Relaxed structures from a DFT study of these cases:
- a single Pt adatom on bare cubic TaN(100), distorted
- a 2-atom Pt cluster on bare cubic TaN(100), distorted
- a 3-atom Pt cluster on bare cubic TaN(100), distorted
- a 4-atom Pt cluster on bare cubic TaN(100), distorted
- a 5-atom Pt cluster on bare cubic TaN(100), distorted
- a 6-atom Pt cluster on bare cubic TaN(100), distorted

They can include metastable forms and reference structures, such as a clean host or a free molecule. Learned potentials proposed many of the starting structures, and made any amorphous part.

A slab (N48Pt4Ta48), relaxed in PBEsol with the first 32 atoms held:
100
Lattice="12.4087 0 0 0 12.4087 0 0 0 23.4" pbc="T T F"
N 0 0 2
N 3.102 0 2
N 6.204 0 2
N 9.307 0 2
Ta 1.551 1.551 2
Ta 4.653 1.551 2
Ta 7.755 1.551 2
Ta 10.858 1.551 2
N 0 3.102 2
N 3.102 3.102 2
N 6.204 3.102 2
N 9.307 3.102 2
Ta 1.551 4.653 2
Ta 4.653 4.653 2
Ta 7.755 4.653 2
Ta 10.858 4.653 2
N 0 6.204 2
N 3.102 6.204 2
N 6.204 6.204 2
N 9.307 6.204 2
Ta 1.551 7.755 2
Ta 4.653 7.755 2
Ta 7.755 7.755 2
Ta 10.858 7.755 2
N 0 9.306 2
N 3.102 9.306 2
N 6.204 9.306 2
N 9.307 9.306 2
Ta 1.551 10.858 2
Ta 4.653 10.858 2
Ta 7.755 10.858 2
Ta 10.858 10.858 2
Ta 3.295 3.117 4.046
Ta 9.167 0.012 4.146
N 4.662 1.395 4.123
N 10.859 1.397 4.123
N 1.574 1.707 4.129
N 7.777 1.73 4.12
Ta 9.476 3.128 4.121
N 1.569 4.492 4.141
N 7.759 4.493 4.138
N 10.877 4.835 4.118
Ta 9.166 6.198 4.149
N 4.641 7.585 4.105
N 10.857 7.594 4.109
N 1.558 7.926 4.103
N 7.797 7.924 4.097
Ta 3.293 9.311 4.102
Ta 6.05 9.283 4.141
Ta 9.482 9.322 4.126
N 1.554 10.696 4.134
N 7.759 10.693 4.086
N 10.867 11.045 4.117
Ta 2.949 12.391 4.064
Ta 12.33 3.113 4.229
N 4.67 4.82 4.165
Ta 0.147 6.201 4.219
Ta 2.968 6.199 4.16
Ta 12.305 9.332 4.205
N 4.671 10.992 4.2
Ta 6.302 12.404 4.239
Ta 0.146 0.005 4.259
Ta 6.08 3.109 4.255
Ta 6.303 6.214 4.26
N 3.075 3.065 6.084
N 3.165 12.373 6.104
Ta 7.685 1.539 6.211
Ta 10.928 1.533 6.214
Ta 10.935 4.638 6.21
Ta 7.679 4.686 6.229
Ta 1.45 7.697 6.195
Ta 7.725 7.675 6.183
Ta 10.932 7.729 6.19
N 3.019 9.299 6.192
Ta 7.752 10.948 6.177
Ta 10.941 10.863 6.205
Ta 1.506 1.499 6.332
Ta 4.669 1.592 6.311
Ta 1.555 4.681 6.35
N 6.353 9.355 6.329
Ta 1.533 10.948 6.34
N 9.328 3.1 6.389
Ta 4.656 4.607 6.389
N 9.311 6.18 6.445
N 3.115 6.312 6.358
Ta 4.724 7.858 6.385
N 9.353 9.306 6.372
N 9.313 0.032 6.453
N 0.017 9.312 6.55
N 0.022 3.092 6.563
N 6.247 3.11 6.622
N 6.157 6.209 6.601
N 12.385 6.176 6.649
Ta 4.665 10.818 6.613
N 6.181 12.39 6.587
N 12.358 0.004 6.66
Pt 3.055 1.564 8.479
Pt 3.119 4.17 8.48
Pt 4.625 9.225 8.612
Pt 3.109 11.392 8.575

A slab (N48Pt4Ta48), relaxed in PBEsol with the first 32 atoms held:
100
Lattice="12.4087 0 0 0 12.4087 0 0 0 23.4" pbc="T T F"
N 0 0 2
N 3.102 0 2
N 6.204 0 2
N 9.307 0 2
Ta 1.551 1.551 2
Ta 4.653 1.551 2
Ta 7.755 1.551 2
Ta 10.858 1.551 2
N 0 3.102 2
N 3.102 3.102 2
N 6.204 3.102 2
N 9.307 3.102 2
Ta 1.551 4.653 2
Ta 4.653 4.653 2
Ta 7.755 4.653 2
Ta 10.858 4.653 2
N 0 6.204 2
N 3.102 6.204 2
N 6.204 6.204 2
N 9.307 6.204 2
Ta 1.551 7.755 2
Ta 4.653 7.755 2
Ta 7.755 7.755 2
Ta 10.858 7.755 2
N 0 9.306 2
N 3.102 9.306 2
N 6.204 9.306 2
N 9.307 9.306 2
Ta 1.551 10.858 2
Ta 4.653 10.858 2
Ta 7.755 10.858 2
Ta 10.858 10.858 2
N 4.667 1.36 4.087
N 10.844 1.391 4.126
N 1.529 1.72 4.114
Ta 6.039 3.094 4.075
Ta 9.453 3.091 4.108
N 1.571 4.482 4.109
N 7.753 4.486 4.113
N 4.641 4.808 4.133
N 10.819 4.822 4.107
Ta 2.984 6.205 4.147
N 4.665 7.6 4.128
N 10.838 7.577 4.105
N 1.556 7.915 4.123
N 7.739 7.921 4.121
Ta 3.239 9.296 4.14
Ta 9.473 9.301 4.138
N 1.555 10.707 4.123
N 7.768 10.661 4.141
N 4.606 11.02 4.107
N 10.848 11.02 4.142
Ta 9.111 12.388 4.053
Ta 2.954 0.021 4.178
N 7.73 1.672 4.165
Ta 3.259 3.083 4.152
Ta 12.269 3.104 4.2
Ta 0.108 6.2 4.191
Ta 9.129 6.201 4.169
Ta 6.091 9.329 4.247
Ta 12.269 9.315 4.187
Ta 6.336 12.376 4.195
Ta 0.083 0.002 4.258
Ta 6.326 6.171 4.254
N 9.286 0.069 6.094
N 6.287 3.04 6.12
Ta 1.458 1.492 6.212
N 9.353 3.161 6.225
Ta 1.445 4.704 6.206
Ta 10.946 4.701 6.194
Ta 1.464 7.687 6.216
Ta 7.681 7.689 6.22
Ta 10.935 7.707 6.196
Ta 4.725 7.803 6.223
Ta 4.735 10.816 6.207
Ta 1.505 10.921 6.218
Ta 10.865 1.573 6.322
Ta 4.632 1.68 6.303
N 2.971 3.113 6.322
Ta 7.715 4.651 6.32
N 9.311 9.176 6.319
Ta 10.881 10.837 6.35
Ta 7.787 10.877 6.322
Ta 4.688 4.649 6.37
N 3.093 6.203 6.425
N 3.11 9.315 6.404
N 3.103 0.014 6.463
N 6.225 0.046 6.493
N 9.303 6.193 6.456
N 0.021 9.301 6.534
Ta 7.786 1.554 6.626
N 0.006 3.11 6.565
N 6.157 6.202 6.609
N 6.257 9.306 6.614
N 12.367 12.393 6.612
N 12.398 6.213 6.732
Pt 4.889 3.285 8.491
Pt 9.443 11.075 8.456
Pt 9.272 1.23 8.629
Pt 7.451 3.074 8.623

A slab (N48Pt4Ta48), relaxed in PBEsol with the first 32 atoms held:
100
Lattice="12.4087 0 0 0 12.4087 0 0 0 23.4" pbc="T T F"
N 0 0 2
N 3.102 0 2
N 6.204 0 2
N 9.307 0 2
Ta 1.551 1.551 2
Ta 4.653 1.551 2
Ta 7.755 1.551 2
Ta 10.858 1.551 2
N 0 3.102 2
N 3.102 3.102 2
N 6.204 3.102 2
N 9.307 3.102 2
Ta 1.551 4.653 2
Ta 4.653 4.653 2
Ta 7.755 4.653 2
Ta 10.858 4.653 2
N 0 6.204 2
N 3.102 6.204 2
N 6.204 6.204 2
N 9.307 6.204 2
Ta 1.551 7.755 2
Ta 4.653 7.755 2
Ta 7.755 7.755 2
Ta 10.858 7.755 2
N 0 9.306 2
N 3.102 9.306 2
N 6.204 9.306 2
N 9.307 9.306 2
Ta 1.551 10.858 2
Ta 4.653 10.858 2
Ta 7.755 10.858 2
Ta 10.858 10.858 2
Ta 9.156 0.006 4.134
N 4.659 1.377 4.1
N 1.568 1.73 4.101
Ta 3.279 3.096 4.133
Ta 6.084 3.095 4.139
Ta 9.497 3.1 4.077
N 1.573 4.474 4.103
N 7.766 4.488 4.129
N 4.65 4.825 4.095
Ta 2.952 6.207 4.148
Ta 9.15 6.201 4.075
N 4.648 7.575 4.115
N 10.851 7.591 4.134
N 1.559 7.924 4.117
Ta 3.271 9.301 4.123
Ta 9.449 9.307 4.134
N 1.576 10.688 4.12
N 7.755 10.687 4.12
N 4.647 11.021 4.114
N 10.855 11.032 4.114
Ta 0.121 0.007 4.197
Ta 2.958 0.002 4.153
Ta 6.326 0.008 4.227
N 10.849 1.387 4.166
N 7.766 1.712 4.151
Ta 12.276 3.1 4.219
N 10.843 4.813 4.191
Ta 0.117 6.194 4.207
Ta 6.334 6.207 4.233
N 7.772 7.919 4.17
Ta 6.088 9.294 4.201
Ta 12.298 9.308 4.208
Ta 1.535 1.51 6.187
Ta 4.692 1.481 6.207
N 9.217 3.054 6.159
Ta 1.518 4.697 6.188
Ta 4.694 4.681 6.206
N 9.37 6.286 6.216
Ta 1.483 7.741 6.207
Ta 4.678 7.769 6.198
Ta 10.937 7.851 6.226
Ta 10.934 10.823 6.195
Ta 1.485 10.888 6.209
Ta 4.714 10.858 6.202
Ta 7.674 10.91 6.209
Ta 7.669 1.435 6.291
Ta 11.001 1.596 6.323
Ta 11.04 4.629 6.329
Ta 7.612 4.753 6.272
Ta 7.64 7.688 6.305
N 3.133 3.096 6.375
N 6.112 3.074 6.444
N 3.073 6.23 6.448
N 3.103 9.315 6.396
N 9.312 9.322 6.374
N 9.314 12.397 6.372
N 0.15 3.093 6.545
N 3.085 12.375 6.463
N 12.392 0.011 6.6
N 12.397 6.227 6.578
N 6.086 6.253 6.609
N 0.06 9.335 6.629
N 6.214 9.297 6.573
N 6.145 12.358 6.671
Pt 9.653 3.106 8.118
Pt 9.09 5.857 8.185
Pt 6.912 3.272 8.343
Pt 8.507 4.282 10.07

A slab (N48Pt4Ta48), relaxed in PBEsol with the first 32 atoms held:
100
Lattice="12.4087 0 0 0 12.4087 0 0 0 23.4" pbc="T T F"
N 0 0 2
N 3.102 0 2
N 6.204 0 2
N 9.307 0 2
Ta 1.551 1.551 2
Ta 4.653 1.551 2
Ta 7.755 1.551 2
Ta 10.858 1.551 2
N 0 3.102 2
N 3.102 3.102 2
N 6.204 3.102 2
N 9.307 3.102 2
Ta 1.551 4.653 2
Ta 4.653 4.653 2
Ta 7.755 4.653 2
Ta 10.858 4.653 2
N 0 6.204 2
N 3.102 6.204 2
N 6.204 6.204 2
N 9.307 6.204 2
Ta 1.551 7.755 2
Ta 4.653 7.755 2
Ta 7.755 7.755 2
Ta 10.858 7.755 2
N 0 9.306 2
N 3.102 9.306 2
N 6.204 9.306 2
N 9.307 9.306 2
Ta 1.551 10.858 2
Ta 4.653 10.858 2
Ta 7.755 10.858 2
Ta 10.858 10.858 2
N 4.629 1.51 4.043
Ta 6.369 0.181 4.112
N 1.708 1.629 4.078
N 10.733 1.647 4.1
N 10.853 4.63 4.074
N 1.565 4.672 4.091
Ta 0.001 6.305 4.149
N 10.625 7.538 4.107
N 1.687 7.748 4.085
N 4.716 7.661 4.13
N 7.704 7.759 4.078
Ta 12.341 9.289 4.125
N 1.464 10.799 4.108
N 7.757 10.843 4.089
N 4.771 11.037 4.101
N 10.785 11.021 4.112
Ta 3.058 12.339 4.138
Ta 0.003 0.077 4.158
Ta 9.118 0.184 4.155
Ta 0.035 3.028 4.173
Ta 6.205 3.121 4.202
Ta 9.066 3.132 4.187
Ta 3.281 3.248 4.159
Ta 3.311 6.014 4.158
Ta 6.228 5.982 4.223
Ta 9.094 6.002 4.184
Ta 6.106 9.331 4.217
Ta 9.385 9.322 4.167
Ta 3.19 9.375 4.177
N 7.719 1.666 4.898
N 4.747 4.594 5.026
N 7.626 4.541 5.116
Ta 1.418 1.424 6.16
Ta 10.935 1.488 6.184
N 5.869 2.643 6.245
Ta 1.609 4.55 6.21
Ta 11.214 4.642 6.171
N 2.919 6.472 6.206
Ta 1.388 7.941 6.199
Ta 4.573 7.897 6.232
Ta 7.719 7.949 6.16
Ta 10.921 7.929 6.207
Ta 1.41 10.792 6.232
Ta 4.624 10.812 6.208
Ta 7.714 10.799 6.181
Ta 10.937 10.779 6.236
N 2.93 2.882 6.288
N 6.116 12.342 6.301
N 9.303 0.018 6.4
N 9.583 3.023 6.405
N 0.027 6.318 6.427
N 6.236 6.464 6.423
N 9.325 6.455 6.42
N 3.059 12.389 6.391
N 3.018 9.365 6.53
N 9.327 9.375 6.521
N 0.077 3.025 6.593
N 6.148 9.364 6.627
N 12.347 12.338 6.611
Ta 7.506 1.347 6.908
Ta 5.555 4.593 6.921
Ta 8.564 4.619 6.895
N 12.344 9.362 6.933
Ta 4.389 1.59 6.986
Pt 3.443 5.463 7.957
Pt 7.213 3.398 8.626
Pt 4.466 3.331 8.947
Pt 5.864 1.057 9.003

A slab (N48Pt4Ta48, net moment 0.4 μB), relaxed in r2SCAN+rVV10 with the first 32 atoms held:
100
Lattice="12.4087 0 0 0 12.4087 0 0 0 23.4" pbc="T T F"
N 0 0 2
N 3.102 0 2
N 6.204 0 2
N 9.307 0 2
Ta 1.551 1.551 2
Ta 4.653 1.551 2
Ta 7.755 1.551 2
Ta 10.858 1.551 2
N 0 3.102 2
N 3.102 3.102 2
N 6.204 3.102 2
N 9.307 3.102 2
Ta 1.551 4.653 2
Ta 4.653 4.653 2
Ta 7.755 4.653 2
Ta 10.858 4.653 2
N 0 6.204 2
N 3.102 6.204 2
N 6.204 6.204 2
N 9.307 6.204 2
Ta 1.551 7.755 2
Ta 4.653 7.755 2
Ta 7.755 7.755 2
Ta 10.858 7.755 2
N 0 9.306 2
N 3.102 9.306 2
N 6.204 9.306 2
N 9.307 9.306 2
Ta 1.551 10.858 2
Ta 4.653 10.858 2
Ta 7.755 10.858 2
Ta 10.858 10.858 2
Ta 3.307 3.114 4.044
Ta 9.142 0.02 4.143
N 4.667 1.393 4.137
N 1.566 1.715 4.136
Ta 9.487 3.139 4.124
N 10.867 4.867 4.121
Ta 2.935 6.204 4.147
Ta 9.126 6.195 4.131
N 4.622 7.572 4.109
N 10.829 7.591 4.138
N 7.811 7.942 4.108
N 1.569 7.955 4.103
Ta 3.321 9.324 4.106
Ta 6.033 9.275 4.133
Ta 9.5 9.336 4.122
N 1.554 10.702 4.14
N 7.763 10.684 4.079
N 10.855 11.068 4.139
Ta 2.944 12.398 4.068
N 10.851 1.399 4.16
N 7.786 1.753 4.153
N 1.568 4.49 4.166
N 7.759 4.486 4.2
N 4.66 4.828 4.186
Ta 0.146 6.219 4.232
Ta 12.3 9.342 4.239
N 4.686 10.999 4.189
Ta 0.14 0.01 4.306
Ta 6.318 0.002 4.253
Ta 6.08 3.113 4.321
Ta 12.326 3.123 4.272
Ta 6.3 6.215 4.3
N 3.064 3.061 6.082
N 3.17 12.35 6.114
Ta 10.946 1.544 6.248
Ta 7.641 1.556 6.239
Ta 10.953 4.58 6.218
Ta 1.439 7.684 6.201
Ta 7.652 7.661 6.197
Ta 10.958 7.774 6.209
N 3.046 9.323 6.183
Ta 10.969 10.827 6.228
Ta 7.717 10.977 6.177
Ta 4.675 1.595 6.347
Ta 7.634 4.693 6.279
N 3.102 6.303 6.333
N 6.313 9.388 6.327
N 9.305 0.034 6.427
Ta 1.503 1.488 6.35
N 9.324 3.103 6.4
Ta 4.646 4.56 6.431
Ta 1.527 4.666 6.376
N 9.29 6.194 6.388
Ta 4.74 7.848 6.428
N 9.349 9.311 6.351
Ta 1.512 10.951 6.357
N 0.055 9.314 6.628
N 6.139 12.374 6.624
N 0.041 3.077 6.652
N 6.249 3.112 6.742
N 6.105 6.185 6.665
N 12.356 6.17 6.674
Ta 4.614 10.8 6.747
N 12.335 12.407 6.733
Pt 3.064 1.571 8.518
Pt 3.105 4.179 8.522
Pt 4.583 9.14 8.683
Pt 3.091 11.392 8.661

A slab (N48Pt4Ta48, net moment 0.1 μB), relaxed in RPBE with the first 32 atoms held:
100
Lattice="12.4087 0 0 0 12.4087 0 0 0 23.4" pbc="T T F"
N 0 0 2
N 3.102 0 2
N 6.204 0 2
N 9.307 0 2
Ta 1.551 1.551 2
Ta 4.653 1.551 2
Ta 7.755 1.551 2
Ta 10.858 1.551 2
N 0 3.102 2
N 3.102 3.102 2
N 6.204 3.102 2
N 9.307 3.102 2
Ta 1.551 4.653 2
Ta 4.653 4.653 2
Ta 7.755 4.653 2
Ta 10.858 4.653 2
N 0 6.204 2
N 3.102 6.204 2
N 6.204 6.204 2
N 9.307 6.204 2
Ta 1.551 7.755 2
Ta 4.653 7.755 2
Ta 7.755 7.755 2
Ta 10.858 7.755 2
N 0 9.306 2
N 3.102 9.306 2
N 6.204 9.306 2
N 9.307 9.306 2
Ta 1.551 10.858 2
Ta 4.653 10.858 2
Ta 7.755 10.858 2
Ta 10.858 10.858 2
Ta 3.268 3.11 4.091
Ta 3.281 9.32 4.136
N 7.768 10.697 4.123
Ta 2.988 12.39 4.124
Ta 9.177 0.011 4.208
N 4.672 1.412 4.178
N 10.857 1.408 4.181
N 1.574 1.69 4.187
N 7.782 1.736 4.176
Ta 9.464 3.138 4.173
N 1.572 4.506 4.202
N 7.744 4.506 4.22
N 4.668 4.806 4.232
N 10.88 4.832 4.169
Ta 2.981 6.204 4.196
Ta 9.168 6.192 4.195
N 4.643 7.605 4.18
N 10.855 7.601 4.166
N 1.564 7.925 4.172
N 7.802 7.919 4.157
Ta 6.068 9.29 4.17
Ta 9.488 9.324 4.175
N 1.558 10.717 4.18
N 4.684 10.983 4.181
N 10.87 11.045 4.169
Ta 6.308 0.004 4.281
Ta 12.336 3.113 4.304
Ta 0.129 6.206 4.303
Ta 12.314 9.334 4.276
Ta 0.134 0.008 4.361
Ta 6.091 3.107 4.374
Ta 6.292 6.219 4.356
N 3.075 3.072 6.17
N 3.187 12.321 6.213
Ta 7.674 1.536 6.314
Ta 10.925 1.527 6.328
Ta 10.956 4.657 6.321
Ta 1.444 7.68 6.312
Ta 7.706 7.666 6.293
Ta 10.947 7.717 6.303
N 3.111 9.345 6.264
Ta 10.932 10.867 6.313
Ta 7.728 10.957 6.262
Ta 4.667 1.556 6.439
Ta 7.665 4.674 6.369
N 6.258 9.373 6.405
Ta 1.511 1.498 6.458
N 9.324 3.104 6.483
Ta 4.64 4.588 6.534
Ta 1.538 4.693 6.482
N 3.117 6.299 6.453
Ta 4.754 7.783 6.548
N 9.331 9.297 6.452
Ta 1.512 10.963 6.453
N 9.303 0.024 6.585
N 9.306 6.181 6.553
N 0.02 3.088 6.72
N 0.023 9.31 6.699
N 6.139 12.345 6.712
N 6.243 3.092 6.812
N 6.17 6.176 6.813
N 12.343 0.004 6.854
N 12.384 6.19 6.887
Ta 4.59 10.769 6.987
Pt 3.052 1.568 8.669
Pt 3.114 4.207 8.69
Pt 4.586 9.029 8.886
Pt 3.056 11.359 8.885

A slab (N48Pt4Ta48, net moment 0.4 μB), relaxed in r2SCAN+rVV10 with the first 32 atoms held:
100
Lattice="12.4087 0 0 0 12.4087 0 0 0 23.4" pbc="T T F"
N 0 0 2
N 3.102 0 2
N 6.204 0 2
N 9.307 0 2
Ta 1.551 1.551 2
Ta 4.653 1.551 2
Ta 7.755 1.551 2
Ta 10.858 1.551 2
N 0 3.102 2
N 3.102 3.102 2
N 6.204 3.102 2
N 9.307 3.102 2
Ta 1.551 4.653 2
Ta 4.653 4.653 2
Ta 7.755 4.653 2
Ta 10.858 4.653 2
N 0 6.204 2
N 3.102 6.204 2
N 6.204 6.204 2
N 9.307 6.204 2
Ta 1.551 7.755 2
Ta 4.653 7.755 2
Ta 7.755 7.755 2
Ta 10.858 7.755 2
N 0 9.306 2
N 3.102 9.306 2
N 6.204 9.306 2
N 9.307 9.306 2
Ta 1.551 10.858 2
Ta 4.653 10.858 2
Ta 7.755 10.858 2
Ta 10.858 10.858 2
Ta 2.905 0.011 4.15
Ta 9.153 0.02 4.123
N 4.624 1.368 4.118
N 1.567 1.759 4.096
Ta 3.309 3.108 4.138
Ta 6.058 3.098 4.13
Ta 9.499 3.093 4.075
N 1.58 4.463 4.122
N 7.765 4.501 4.125
N 4.641 4.853 4.099
Ta 2.911 6.213 4.141
Ta 9.149 6.226 4.073
N 4.64 7.564 4.129
N 1.581 7.948 4.105
Ta 3.309 9.308 4.129
Ta 9.448 9.309 4.119
N 1.596 10.675 4.126
N 4.62 11.048 4.104
N 10.849 11.038 4.138
Ta 0.135 0.012 4.206
N 10.853 1.387 4.227
N 7.757 1.721 4.16
N 10.842 4.823 4.184
Ta 0.14 6.2 4.211
N 10.861 7.597 4.162
N 7.764 7.933 4.204
Ta 6.075 9.303 4.223
Ta 12.308 9.314 4.242
N 7.755 10.7 4.153
Ta 6.307 0.013 4.266
Ta 12.275 3.106 4.284
Ta 6.339 6.217 4.288
Ta 4.738 1.44 6.236
Ta 1.521 1.524 6.191
N 9.207 3.051 6.169
Ta 1.497 4.668 6.205
Ta 4.724 4.674 6.218
N 9.401 6.278 6.222
Ta 1.448 7.787 6.212
Ta 4.685 7.779 6.213
Ta 1.467 10.831 6.224
Ta 10.979 10.78 6.229
Ta 4.75 10.868 6.212
Ta 7.656 10.937 6.245
Ta 7.645 1.411 6.311
Ta 11.039 4.589 6.338
Ta 7.608 4.756 6.294
Ta 10.965 7.887 6.259
Ta 11.009 1.655 6.37
N 3.146 3.09 6.359
N 6.126 3.064 6.429
N 3.06 6.225 6.405
Ta 7.631 7.638 6.365
N 3.11 9.319 6.404
N 9.324 9.33 6.362
N 3.08 12.375 6.423
N 9.306 12.398 6.361
N 12.38 0.021 6.6
N 12.384 6.219 6.58
N 6.246 9.281 6.597
N 0.178 3.086 6.673
N 6.053 6.254 6.682
N 0.068 9.333 6.815
N 6.143 12.346 6.829
Pt 9.606 3.177 8.15
Pt 8.992 5.936 8.212
Pt 6.846 3.31 8.37
Pt 8.424 4.349 10.102

A slab (N48Pt4Ta48), relaxed in RPBE with the first 32 atoms held:
100
Lattice="12.4087 0 0 0 12.4087 0 0 0 23.4" pbc="T T F"
N 0 0 2
N 3.102 0 2
N 6.204 0 2
N 9.307 0 2
Ta 1.551 1.551 2
Ta 4.653 1.551 2
Ta 7.755 1.551 2
Ta 10.858 1.551 2
N 0 3.102 2
N 3.102 3.102 2
N 6.204 3.102 2
N 9.307 3.102 2
Ta 1.551 4.653 2
Ta 4.653 4.653 2
Ta 7.755 4.653 2
Ta 10.858 4.653 2
N 0 6.204 2
N 3.102 6.204 2
N 6.204 6.204 2
N 9.307 6.204 2
Ta 1.551 7.755 2
Ta 4.653 7.755 2
Ta 7.755 7.755 2
Ta 10.858 7.755 2
N 0 9.306 2
N 3.102 9.306 2
N 6.204 9.306 2
N 9.307 9.306 2
Ta 1.551 10.858 2
Ta 4.653 10.858 2
Ta 7.755 10.858 2
Ta 10.858 10.858 2
Ta 9.459 3.088 4.114
N 1.566 4.472 4.147
N 4.655 4.827 4.146
Ta 9.182 6.216 4.112
N 4.632 11.025 4.147
Ta 0.12 0.004 4.245
Ta 2.931 0.001 4.2
Ta 9.179 0.022 4.179
N 4.629 1.384 4.154
N 10.857 1.403 4.249
N 1.562 1.733 4.15
N 7.762 1.707 4.231
Ta 3.282 3.103 4.189
Ta 6.078 3.096 4.167
N 7.767 4.51 4.195
Ta 2.944 6.199 4.191
N 4.653 7.571 4.161
N 10.859 7.602 4.211
N 1.577 7.913 4.153
N 7.761 7.899 4.247
Ta 3.279 9.3 4.182
Ta 9.424 9.295 4.171
N 1.584 10.686 4.15
N 7.758 10.714 4.173
N 10.847 11.01 4.179
Ta 6.296 0.019 4.294
Ta 12.287 3.1 4.336
N 10.841 4.794 4.255
Ta 0.12 6.193 4.258
Ta 6.09 9.3 4.263
Ta 12.322 9.302 4.269
Ta 6.33 6.204 4.35
Ta 4.739 1.438 6.332
Ta 1.518 1.549 6.288
N 9.234 3.069 6.278
Ta 1.506 4.651 6.285
Ta 4.721 4.69 6.329
N 9.392 6.26 6.315
Ta 1.449 7.821 6.311
Ta 4.684 7.765 6.298
Ta 1.465 10.802 6.309
Ta 10.972 10.769 6.319
Ta 4.743 10.893 6.306
Ta 7.656 10.942 6.321
Ta 7.646 1.423 6.425
Ta 11.012 4.577 6.45
Ta 7.638 4.763 6.418
Ta 10.968 7.874 6.364
Ta 10.986 1.638 6.462
N 3.148 3.09 6.462
N 6.136 3.07 6.515
N 3.059 6.226 6.506
Ta 7.654 7.676 6.45
N 3.116 9.32 6.51
N 9.308 9.324 6.457
N 3.072 12.377 6.521
N 9.319 12.395 6.454
N 12.39 0.008 6.686
N 12.399 6.212 6.67
N 6.228 9.295 6.696
N 0.151 3.089 6.804
N 6.082 6.264 6.794
N 0.049 9.333 7.001
N 6.156 12.347 6.988
Pt 9.566 3.125 8.321
Pt 9.038 5.97 8.368
Pt 6.758 3.352 8.519
Pt 8.371 4.382 10.28

A slab (N48Pt5Ta48), relaxed in PBEsol with the first 32 atoms held:
101
Lattice="12.4087 0 0 0 12.4087 0 0 0 23.4" pbc="T T F"
N 0 0 2
N 3.102 0 2
N 6.204 0 2
N 9.307 0 2
Ta 1.551 1.551 2
Ta 4.653 1.551 2
Ta 7.755 1.551 2
Ta 10.858 1.551 2
N 0 3.102 2
N 3.102 3.102 2
N 6.204 3.102 2
N 9.307 3.102 2
Ta 1.551 4.653 2
Ta 4.653 4.653 2
Ta 7.755 4.653 2
Ta 10.858 4.653 2
N 0 6.204 2
N 3.102 6.204 2
N 6.204 6.204 2
N 9.307 6.204 2
Ta 1.551 7.755 2
Ta 4.653 7.755 2
Ta 7.755 7.755 2
Ta 10.858 7.755 2
N 0 9.306 2
N 3.102 9.306 2
N 6.204 9.306 2
N 9.307 9.306 2
Ta 1.551 10.858 2
Ta 4.653 10.858 2
Ta 7.755 10.858 2
Ta 10.858 10.858 2
N 4.637 1.389 4.119
N 10.866 1.386 4.12
N 1.566 1.718 4.115
N 7.734 1.721 4.114
Ta 12.275 3.104 4.144
N 1.545 4.498 4.105
N 7.731 4.488 4.113
N 4.666 4.826 4.126
N 10.866 4.824 4.101
Ta 0.182 6.214 4.129
Ta 2.961 6.22 4.101
Ta 6.341 6.227 4.102
N 4.653 7.639 4.107
N 10.858 7.573 4.109
N 7.755 7.919 4.138
Ta 3.242 9.308 4.104
Ta 6.041 9.315 4.091
N 1.52 10.689 4.098
N 7.775 10.691 4.108
N 10.864 11.017 4.111
Ta 0.143 0.001 4.175
Ta 9.178 -0.001 4.203
Ta 3.231 3.146 4.238
Ta 6.029 3.112 4.16
Ta 9.431 3.105 4.19
Ta 9.168 6.214 4.223
N 1.554 7.903 4.167
Ta 9.431 9.286 4.219
Ta 12.274 9.282 4.164
N 4.654 11.005 4.169
Ta 2.986 12.385 4.223
Ta 6.321 12.394 4.159
Ta 1.586 1.498 6.215
Ta 7.811 1.512 6.207
Ta 4.607 1.616 6.217
Ta 10.806 1.554 6.21
Ta 10.783 4.63 6.194
Ta 7.821 4.7 6.206
N 6.178 6.234 6.201
N 3.172 6.385 6.166
Ta 10.813 7.788 6.205
N 3.098 9.274 6.214
N 6.209 9.29 6.18
Ta 1.564 10.89 6.198
Ta 7.8 10.915 6.213
Ta 10.819 10.866 6.203
N 12.382 6.241 6.317
N 6.208 3.119 6.415
N 12.4 3.106 6.413
Ta 1.603 4.656 6.39
Ta 4.608 4.681 6.355
Ta 7.805 7.696 6.39
N 0.03 9.261 6.434
Ta 4.638 10.924 6.44
N 6.21 0.043 6.456
N 12.394 0.008 6.497
N 3.108 0.017 6.581
N 9.334 0.009 6.631
N 3.067 3.074 6.56
N 9.283 3.089 6.585
N 9.362 6.197 6.602
N 9.285 9.333 6.556
Ta 1.606 7.666 6.777
Ta 4.704 7.835 6.914
Pt 1.88 5.718 8.655
Pt 4.495 5.866 8.677
Pt 6.513 7.606 8.717
Pt 4.907 9.827 8.68
Pt 2.884 8.173 8.867
